Relaxed surfaces of GeVO4 (I41md)

Miller indices refer to the conventional cell with roughly a = 6.3 Å, c = 6.0 Å. A slab's termination, or an adsorbate's site, needn't be the most stable one. Unless it was free, the lattice is the bulk crystal's, which may come from another functional.

A (100) slab with H2O added as an adsorbate (Ge12H2O49V12), relaxed in r2SCAN+U with the first 24 atoms held:
75
Lattice="8.5837 0 0 -0.4809 8.5702 0 0 0 23.283" pbc="T T F"
O 6.296 2.124 6.029
O 1.764 6.41 6.028
O 4.307 0.029 6.074
O -0.225 4.315 6.075
V 5.302 1.117 6.951
V 0.77 5.404 6.951
O 1.843 0.213 7.088
O 0.065 1.853 7.102
O 3.99 2.461 7.107
O 2.234 4.069 7.054
O 5.894 4.498 7.088
O 4.117 6.138 7.102
O 8.041 6.747 7.106
O 6.285 8.354 7.055
V 2.035 2.155 7.337
Ge 7.332 3.213 7.303
V 6.086 6.44 7.337
Ge 2.799 7.497 7.304
Ge 8.576 0.018 7.391
Ge 4.043 4.303 7.391
O 6.332 2.161 8.496
O 8.324 4.268 8.483
O 1.799 6.445 8.495
O 3.793 8.554 8.482
O 2.054 2.185 9.187
O 4.016 4.249 9.188
O 6.099 6.479 9.162
O 8.09 8.554 9.184
O 6.173 0.202 10.384
V 1.057 1.107 10.435
O 4.388 1.877 10.415
V 6.3 2.109 10.364
O 8.258 2.385 10.393
Ge 3.02 3.186 10.437
O 6.451 4.1 10.376
Ge -0.241 4.279 10.383
O 1.639 4.481 10.394
V 5.089 5.363 10.376
O -0.145 6.172 10.382
V 1.771 6.393 10.381
O 3.725 6.669 10.386
Ge 7.098 7.492 10.37
O 1.921 8.383 10.408
Ge 3.81 8.556 10.4
O 4.04 4.26 11.586
O 6.096 6.482 11.6
O 8.05 8.551 11.584
O 2.049 2.17 11.688
O 6.351 2.181 12.278
O 8.316 4.285 12.285
O 1.802 6.431 12.268
O 3.835 8.538 12.334
Ge 4.039 4.314 13.369
V 6.091 6.437 13.43
Ge 2.786 7.476 13.449
Ge -0.475 8.567 13.361
Ge 7.349 3.238 13.46
O 1.837 0.179 13.586
O 0.098 1.855 13.639
O 2.212 4.102 13.611
O 8.049 6.723 13.639
V 2.051 2.18 13.703
O 3.938 2.485 13.687
O 5.894 4.503 13.683
O 4.113 6.136 13.673
V 5.395 1.162 13.75
V 0.767 5.394 13.811
O 6.318 8.328 13.79
O 6.339 2.151 14.734
O -0.215 4.296 14.703
O 1.753 6.394 14.742
O 3.698 8.519 14.81
H 3.531 0.425 15.356
O 2.075 2.08 15.506
H 1.232 1.945 15.955

A (100) slab with H2O added as an adsorbate (Ge12H2O49V12), relaxed in r2SCAN+U with the first 24 atoms held:
75
Lattice="8.5837 0 0 -0.4809 8.5702 0 0 0 23.283" pbc="T T F"
O 6.296 2.124 6.029
O 1.764 6.41 6.028
O 4.307 0.029 6.074
O -0.225 4.315 6.075
V 5.302 1.117 6.951
V 0.77 5.404 6.951
O 1.843 0.213 7.088
O 0.065 1.853 7.102
O 3.99 2.461 7.107
O 2.234 4.069 7.054
O 5.894 4.498 7.088
O 4.117 6.138 7.102
O 8.041 6.747 7.106
O 6.285 8.354 7.055
V 2.035 2.155 7.337
Ge 7.332 3.213 7.303
V 6.086 6.44 7.337
Ge 2.799 7.497 7.304
Ge 8.576 0.018 7.391
Ge 4.043 4.303 7.391
O 6.332 2.161 8.496
O 8.324 4.268 8.483
O 1.799 6.445 8.495
O 3.793 8.554 8.482
O 2.054 2.188 9.177
O 4.022 4.255 9.187
O 6.103 6.476 9.164
O 8.085 8.551 9.183
O 6.176 0.202 10.382
V 1.057 1.098 10.415
O 4.392 1.885 10.403
V 6.308 2.107 10.38
O 8.254 2.384 10.389
Ge 3.034 3.194 10.419
O 6.451 4.099 10.393
Ge -0.238 4.275 10.39
O 1.643 4.484 10.388
V 5.092 5.365 10.381
O -0.142 6.171 10.39
V 1.774 6.392 10.384
O 3.727 6.669 10.385
Ge 7.1 7.493 10.378
O 1.919 8.38 10.4
Ge 3.812 8.561 10.392
O 2.042 2.186 11.648
O 4.031 4.274 11.593
O 6.103 6.481 11.604
O 8.061 8.552 11.589
O 6.348 2.151 12.297
O 8.334 4.268 12.296
O 1.808 6.426 12.285
O 3.812 8.546 12.3
Ge 8.575 0.014 13.372
Ge 4.058 4.32 13.382
V 6.093 6.443 13.432
Ge 7.352 3.215 13.468
Ge 2.798 7.502 13.456
O 1.835 0.181 13.621
V 2.055 2.164 13.561
O 4.026 2.478 13.642
O 0.061 1.838 13.711
O 2.254 4.095 13.707
O 5.908 4.502 13.694
O 4.128 6.154 13.688
O 8.041 6.743 13.674
O 6.28 8.356 13.739
V 5.315 1.137 13.823
V 0.788 5.406 13.826
O 4.264 0.074 14.72
O -0.208 4.307 14.703
O 6.292 2.127 14.765
O 1.766 6.422 14.758
H 2.988 1.228 15.722
O 2.313 1.933 15.679
H 1.537 1.608 16.152

A (100) slab with H2O added as an adsorbate (Ge12H2O49V12), relaxed in r2SCAN+U with the first 24 atoms held:
75
Lattice="8.5837 0 0 -0.4809 8.5702 0 0 0 23.283" pbc="T T F"
O 6.296 2.124 6.029
O 1.764 6.41 6.028
O 4.307 0.029 6.074
O -0.225 4.315 6.075
V 5.302 1.117 6.951
V 0.77 5.404 6.951
O 1.843 0.213 7.088
O 0.065 1.853 7.102
O 3.99 2.461 7.107
O 2.234 4.069 7.054
O 5.894 4.498 7.088
O 4.117 6.138 7.102
O 8.041 6.747 7.106
O 6.285 8.354 7.055
V 2.035 2.155 7.337
Ge 7.332 3.213 7.303
V 6.086 6.44 7.337
Ge 2.799 7.497 7.304
Ge 8.576 0.018 7.391
Ge 4.043 4.303 7.391
O 6.332 2.161 8.496
O 8.324 4.268 8.483
O 1.799 6.445 8.495
O 3.793 8.554 8.482
O 2.052 2.187 9.187
O 4.014 4.251 9.188
O 6.097 6.481 9.162
O 8.088 8.556 9.184
O 6.172 0.203 10.386
V 1.056 1.109 10.436
O 4.387 1.878 10.413
V 6.299 2.11 10.364
O 8.256 2.386 10.395
Ge 3.018 3.187 10.437
O 6.449 4.102 10.373
Ge 8.342 4.28 10.383
O 1.638 4.483 10.395
V 5.089 5.363 10.376
O -0.146 6.173 10.379
V 1.77 6.395 10.379
O 3.723 6.67 10.388
Ge 7.098 7.493 10.371
O 1.92 8.384 10.407
Ge 3.809 8.557 10.399
O 4.041 4.258 11.586
O 6.096 6.482 11.6
O 8.051 8.55 11.584
O 2.048 2.172 11.688
O 6.345 2.185 12.277
O 8.311 4.29 12.284
O 1.799 6.434 12.268
O 3.833 8.541 12.335
Ge 4.036 4.313 13.369
V 6.09 6.438 13.43
Ge 2.785 7.478 13.446
Ge -0.475 8.569 13.362
Ge 7.346 3.24 13.457
O 1.838 0.182 13.59
O 0.094 1.857 13.629
O 2.209 4.105 13.605
O 8.049 6.724 13.643
V 5.392 1.163 13.749
V 2.046 2.179 13.708
O 3.934 2.483 13.694
O 5.892 4.504 13.685
O 4.111 6.136 13.67
V 0.767 5.395 13.809
O 6.317 8.329 13.787
O 6.339 2.151 14.732
O -0.214 4.294 14.702
O 1.753 6.396 14.741
O 3.7 8.519 14.809
H 3.541 0.409 15.374
O 2.037 2.106 15.508
H 1.178 2.146 15.944

A (100) slab with NH3 added as an adsorbate (Ge12H3NO48V12), relaxed in r2SCAN+U with the first 24 atoms held:
76
Lattice="8.5837 0 0 -0.4809 8.5702 0 0 0 23.283" pbc="T T F"
O 6.296 2.124 6.029
O 1.764 6.41 6.028
O 4.307 0.029 6.074
O -0.225 4.315 6.075
V 5.302 1.117 6.951
V 0.77 5.404 6.951
O 1.843 0.213 7.088
O 0.065 1.853 7.102
O 3.99 2.461 7.107
O 2.234 4.069 7.054
O 5.894 4.498 7.088
O 4.117 6.138 7.102
O 8.041 6.747 7.106
O 6.285 8.354 7.055
V 2.035 2.155 7.337
Ge 7.332 3.213 7.303
V 6.086 6.44 7.337
Ge 2.799 7.497 7.304
Ge 8.576 0.018 7.391
Ge 4.043 4.303 7.391
O 6.332 2.161 8.496
O 8.324 4.268 8.483
O 1.799 6.445 8.495
O 3.793 8.554 8.482
O 2.04 2.181 9.169
O 4.023 4.261 9.179
O 6.106 6.487 9.169
O 8.075 8.55 9.195
O 6.177 0.202 10.398
V 1.026 1.067 10.427
O 4.386 1.885 10.386
V 6.305 2.108 10.387
O 8.253 2.386 10.401
Ge 3.04 3.201 10.372
O 6.448 4.1 10.386
Ge -0.24 4.277 10.384
O 1.642 4.485 10.385
V 5.097 5.369 10.374
O -0.143 6.173 10.392
V 1.773 6.394 10.386
O 3.723 6.67 10.389
Ge 7.109 7.504 10.418
O 1.917 8.384 10.4
Ge 3.81 8.562 10.386
O 2.052 2.203 11.603
O 4.02 4.259 11.591
O 6.094 6.467 11.596
O 8.078 8.546 11.659
O 6.315 2.168 12.29
O 8.321 4.278 12.294
O 1.798 6.434 12.29
O 3.794 8.553 12.298
V 2.042 2.164 13.414
Ge 4.035 4.298 13.38
V 6.062 6.426 13.406
Ge 8.567 0.016 13.541
Ge 7.333 3.212 13.457
Ge 2.789 7.5 13.461
O 0.076 1.888 13.642
O 8.009 6.704 13.644
O 1.875 0.23 13.663
O 3.99 2.456 13.686
O 2.233 4.065 13.746
O 5.885 4.492 13.701
O 4.104 6.134 13.686
O 6.231 8.33 13.68
V 5.296 1.104 13.823
V 0.747 5.407 13.821
O 4.3 0.025 14.715
O -0.239 4.309 14.711
O 6.317 2.09 14.763
O 1.729 6.434 14.758
N 8.564 0.045 15.652
H 8.028 0.863 15.929
H 0.934 0.11 15.992
H 7.662 7.785 16.052

A (100) slab with NH3 added as an adsorbate (Ge12H3NO48V12), relaxed in r2SCAN+U with the first 24 atoms held:
76
Lattice="8.5837 0 0 -0.4809 8.5702 0 0 0 23.283" pbc="T T F"
O 6.296 2.124 6.029
O 1.764 6.41 6.028
O 4.307 0.029 6.074
O -0.225 4.315 6.075
V 5.302 1.117 6.951
V 0.77 5.404 6.951
O 1.843 0.213 7.088
O 0.065 1.853 7.102
O 3.99 2.461 7.107
O 2.234 4.069 7.054
O 5.894 4.498 7.088
O 4.117 6.138 7.102
O 8.041 6.747 7.106
O 6.285 8.354 7.055
V 2.035 2.155 7.337
Ge 7.332 3.213 7.303
V 6.086 6.44 7.337
Ge 2.799 7.497 7.304
Ge 8.576 0.018 7.391
Ge 4.043 4.303 7.391
O 6.332 2.161 8.496
O 8.324 4.268 8.483
O 1.799 6.445 8.495
O 3.793 8.554 8.482
O 2.046 2.196 9.162
O 4.032 4.275 9.185
O 6.094 6.482 9.185
O 8.067 8.537 9.188
O 6.16 0.207 10.408
V 1.024 1.093 10.376
O 4.386 1.89 10.388
V 6.292 2.116 10.361
O 8.254 2.387 10.385
Ge 3.038 3.22 10.372
O 6.446 4.099 10.385
Ge 8.336 4.283 10.384
O 1.637 4.488 10.382
V 5.107 5.402 10.439
O -0.149 6.172 10.392
V 1.759 6.402 10.377
O 3.721 6.676 10.413
Ge 7.068 7.474 10.434
O 1.914 8.386 10.379
Ge 3.797 8.567 10.399
O 8.543 -0.001 11.585
O 2.076 2.168 11.598
O 4.029 4.242 11.589
O 6.105 6.462 11.679
O 4.26 0.024 12.336
O 6.343 2.183 12.285
O 8.334 4.26 12.285
O 1.784 6.453 12.262
V 2.021 2.163 13.431
Ge 4.029 4.294 13.367
Ge 2.764 7.493 13.443
Ge -0.463 8.558 13.365
Ge 7.345 3.236 13.46
O 2.199 4.135 13.642
O 4.116 6.133 13.594
O 8.026 6.725 13.605
O 1.834 0.169 13.671
O 0.102 1.854 13.687
O 5.884 4.494 13.657
V 6.084 6.442 13.722
O 6.307 8.353 13.736
V 5.378 1.167 13.76
O 3.899 2.493 13.795
V 0.791 5.366 13.807
O 6.311 2.168 14.742
O -0.23 4.313 14.705
O 1.749 6.398 14.739
O 3.749 8.458 14.815
H 4.26 7.81 15.331
N 6.065 6.452 15.601
H 6.012 5.58 16.115
H 6.547 7.154 16.145

A (100) slab with NH3 added as an adsorbate (Ge12H3NO48V12), relaxed in r2SCAN+U with the first 24 atoms held:
76
Lattice="8.5837 0 0 -0.4809 8.5702 0 0 0 23.283" pbc="T T F"
O 6.296 2.124 6.029
O 1.764 6.41 6.028
O 4.307 0.029 6.074
O -0.225 4.315 6.075
V 5.302 1.117 6.951
V 0.77 5.404 6.951
O 1.843 0.213 7.088
O 0.065 1.853 7.102
O 3.99 2.461 7.107
O 2.234 4.069 7.054
O 5.894 4.498 7.088
O 4.117 6.138 7.102
O 8.041 6.747 7.106
O 6.285 8.354 7.055
V 2.035 2.155 7.337
Ge 7.332 3.213 7.303
V 6.086 6.44 7.337
Ge 2.799 7.497 7.304
Ge 8.576 0.018 7.391
Ge 4.043 4.303 7.391
O 6.332 2.161 8.496
O 8.324 4.268 8.483
O 1.799 6.445 8.495
O 3.793 8.554 8.482
O 2.049 2.194 9.164
O 4.033 4.269 9.184
O 6.1 6.475 9.176
O 8.07 8.542 9.187
O 6.174 0.202 10.395
V 1.041 1.081 10.379
O 4.389 1.886 10.386
V 6.304 2.109 10.382
O 8.257 2.386 10.394
Ge 3.05 3.21 10.376
O 6.45 4.097 10.398
Ge 8.343 4.279 10.391
O 1.645 4.487 10.386
V 5.11 5.387 10.42
O -0.142 6.171 10.393
V 1.772 6.392 10.381
O 3.719 6.671 10.399
Ge 7.083 7.478 10.416
O 1.917 8.386 10.392
Ge 3.812 8.562 10.391
O 2.052 2.198 11.602
O 4.021 4.258 11.591
O 6.102 6.474 11.647
O 8.084 8.55 11.591
O 6.329 2.155 12.289
O 8.334 4.276 12.301
O 1.791 6.441 12.293
O 3.792 8.562 12.3
Ge 0.001 0.035 13.373
V 2.038 2.16 13.427
Ge 4.036 4.299 13.373
Ge 7.329 3.222 13.457
Ge 2.805 7.495 13.462
V 6.094 6.443 13.579
O 1.851 0.222 13.696
O 0.071 1.869 13.681
O 3.981 2.452 13.683
O 2.227 4.064 13.737
O 5.882 4.474 13.671
O 4.098 6.122 13.665
O 8.065 6.771 13.689
O 6.302 8.389 13.7
V 5.311 1.123 13.825
V 0.77 5.419 13.83
O 4.331 0.008 14.712
O -0.243 4.34 14.711
O 6.29 2.129 14.763
O 1.771 6.408 14.768
N 6.006 6.466 15.755
H 5.159 6.96 16.023
H 5.965 5.522 16.124
H 6.795 6.929 16.19

A (100) slab with NH3 added as an adsorbate (Ge12H3NO48V12), relaxed in r2SCAN+U with the first 24 atoms held:
76
Lattice="8.5837 0 0 -0.4809 8.5702 0 0 0 23.283" pbc="T T F"
O 6.296 2.124 6.029
O 1.764 6.41 6.028
O 4.307 0.029 6.074
O -0.225 4.315 6.075
V 5.302 1.117 6.951
V 0.77 5.404 6.951
O 1.843 0.213 7.088
O 0.065 1.853 7.102
O 3.99 2.461 7.107
O 2.234 4.069 7.054
O 5.894 4.498 7.088
O 4.117 6.138 7.102
O 8.041 6.747 7.106
O 6.285 8.354 7.055
V 2.035 2.155 7.337
Ge 7.332 3.213 7.303
V 6.086 6.44 7.337
Ge 2.799 7.497 7.304
Ge 8.576 0.018 7.391
Ge 4.043 4.303 7.391
O 6.332 2.161 8.496
O 8.324 4.268 8.483
O 1.799 6.445 8.495
O 3.793 8.554 8.482
O 2.049 2.195 9.164
O 4.032 4.27 9.183
O 6.101 6.478 9.175
O 8.07 8.544 9.186
O 6.174 0.202 10.396
V 1.041 1.082 10.378
O 4.389 1.886 10.388
V 6.305 2.11 10.382
O 8.257 2.386 10.392
Ge 3.05 3.211 10.377
O 6.45 4.096 10.395
Ge 8.342 4.278 10.39
O 1.644 4.488 10.388
V 5.11 5.388 10.418
O -0.142 6.171 10.393
V 1.772 6.394 10.383
O 3.718 6.671 10.397
Ge 7.083 7.479 10.417
O 1.917 8.387 10.388
Ge 3.812 8.562 10.392
O 2.052 2.196 11.602
O 4.021 4.258 11.591
O 6.102 6.472 11.644
O 8.087 8.552 11.591
O 6.33 2.158 12.293
O 8.332 4.275 12.301
O 1.791 6.446 12.295
O 3.79 8.562 12.301
Ge 0.002 0.036 13.374
V 2.039 2.16 13.427
Ge 4.037 4.301 13.373
Ge 7.33 3.223 13.461
Ge 2.806 7.497 13.466
V 6.094 6.445 13.578
O 1.853 0.222 13.7
O 0.073 1.869 13.684
O 3.986 2.456 13.684
O 2.23 4.066 13.737
O 5.882 4.477 13.675
O 4.097 6.124 13.666
O 8.065 6.774 13.69
O 6.301 8.389 13.698
V 5.315 1.125 13.826
V 0.772 5.422 13.83
O 4.332 0.009 14.714
O -0.241 4.34 14.709
O 6.296 2.128 14.766
O 1.771 6.412 14.769
N 5.998 6.491 15.752
H 5.191 7.062 15.991
H 5.871 5.561 16.134
H 6.821 6.893 16.184
